Relaxed crystal structures

Y2Mn2O3S2 (I-4m2), relaxed in r2SCAN:
{"group": "I-4m2", "cell": {"a": 3.769, "c": 20.445}, "sites": [["Y", "4e", 0, 0, 0.3063], ["Mn", "4f", 0, 0.5, 0.0393], ["S", "4e", 0, 0, 0.1137], ["O", "2c", 0, 0.5, 0.25], ["O", "2d", 0, 0.5, 0.75], ["O", "2b", 0, 0, 0.5]]}

Y2Mn2O3S2 (I4/mmm), relaxed in r2SCAN:
{"group": "I4/mmm", "cell": {"a": 3.945, "c": 17.952}, "sites": [["Y", "4e", 0, 0, 0.31], ["Mn", "4c", 0, 0.5, 0], ["S", "4e", 0, 0, 0.1015], ["O", "4d", 0, 0.5, 0.25], ["O", "2b", 0, 0, 0.5]]}

Y2Fe2O5F2 (I41/amd), relaxed in r2SCAN:
{"group": "I4_1/amd", "origin": 2, "cell": {"a": 7.147, "c": 10.249}, "sites": [["Y", "8d", 0, 0, 0.5], ["Fe", "8c", 0, 0, 0], ["O", "16g", 0.2071, 0.4571, 0.875], ["O", "4b", 0, 0.25, 0.375], ["F", "8e", 0, 0.25, 0.0983]]}

YMn2CmO3Se2 (C222), relaxed in r2SCAN:
{"group": "C222", "cell": {"a": 5.505, "b": 20.533, "c": 5.509}, "sites": [["Cm", "4g", 0, 0.3095, 0], ["Y", "4h", 0, 0.804, 0.5], ["Mn", "8l", 0.2497, 0.0282, 0.2501], ["Se", "4g", 0, 0.1107, 0], ["Se", "4h", 0, 0.6104, 0.5], ["O", "2b", 0, 0.5, 0], ["O", "2d", 0, 0, 0.5], ["O", "4k", 0.25, 0.25, 0.2532], ["O", "4k", 0.25, 0.25, 0.7463]]}

YMn2Cm2O4NBr2 (P-4m2), relaxed in r2SCAN:
{"group": "P-4m2", "cell": {"a": 3.867, "c": 14.192}, "sites": [["Y", "1d", 0, 0, 0.5], ["Cm", "2f", 0.5, 0.5, 0.3265], ["Mn", "2g", 0, 0.5, 0.0408], ["N", "1b", 0.5, 0.5, 0], ["Br", "2e", 0, 0, 0.1823], ["O", "2g", 0, 0.5, 0.4024], ["O", "2g", 0, 0.5, 0.5969]]}

YMn2Cm2O4NCl2 (P-4m2), relaxed in r2SCAN:
{"group": "P-4m2", "cell": {"a": 3.851, "c": 13.549}, "sites": [["Y", "1d", 0, 0, 0.5], ["Cm", "2f", 0.5, 0.5, 0.3175], ["Mn", "2g", 0, 0.5, 0.0436], ["N", "1b", 0.5, 0.5, 0], ["Cl", "2e", 0, 0, 0.1778], ["O", "2g", 0, 0.5, 0.3975], ["O", "2g", 0, 0.5, 0.6016]]}

YMn2CmO3Te2 (C222), relaxed in r2SCANh:
{"group": "C222", "cell": {"a": 5.751, "b": 20.511, "c": 5.756}, "sites": [["Cm", "4g", 0, 0.3058, 0], ["Y", "4h", 0, 0.8001, 0.5], ["Mn", "8l", 0.2499, 0.0027, 0.2502], ["Te", "4g", 0, 0.1063, 0], ["Te", "4h", 0, 0.6058, 0.5], ["O", "2b", 0, 0.5, 0], ["O", "2d", 0, 0, 0.5], ["O", "4k", 0.25, 0.25, 0.2545], ["O", "4k", 0.25, 0.25, 0.7452]]}

Y2Mn2Cm2O5Te2F2 (C2), relaxed in r2SCAN:
{"group": "C2", "cell": {"a": 32.511, "b": 5.634, "c": 5.637, "beta": 89.92}, "sites": [["O", "2a", 0, 0.5, 0], ["O", "2b", 0, -0.0019, 0.5], ["Mn", "4c", 0.013, 0.2491, 0.25], ["Mn", "4c", 0.0126, 0.7494, 0.7499], ["Te", "4c", 0.0722, -0.0035, 0.0009], ["Te", "4c", 0.0725, 0.5017, 0.4983], ["Cm", "4c", 0.1287, 0.4723, -0.0012], ["Y", "4c", 0.1322, 0.0351, 0.4995], ["O", "4c", 0.1653, 0.2515, 0.2483], ["O", "4c", 0.1656, 0.2491, 0.7512], ["F", "4c", 0.1614, 0.7631, 0.2499], ["F", "4c", 0.1606, 0.7598, 0.7446], ["Cm", "4c", 0.214, 0.4927, 0.4998], ["Y", "4c", 0.2155, 0.0456, 0.0005], ["O", "4c", 0.2538, 0.2726, 0.244], ["O", "4c", 0.2536, 0.2729, 0.7555]]}

YMn2CmO3Se2 (C222), relaxed in HSE06:
{"group": "C222", "cell": {"a": 5.51, "b": 20.792, "c": 5.514}, "sites": [["Cm", "4g", 0, 0.3085, 0], ["Y", "4h", 0, 0.8025, 0.5], ["Mn", "8l", 0.2496, 0.0305, 0.2503], ["Se", "4g", 0, 0.1123, 0], ["Se", "4h", 0, 0.6119, 0.5], ["O", "2b", 0, 0.5, 0], ["O", "2d", 0, 0, 0.5], ["O", "4k", 0.25, 0.25, 0.2534], ["O", "4k", 0.25, 0.25, 0.7461]]}
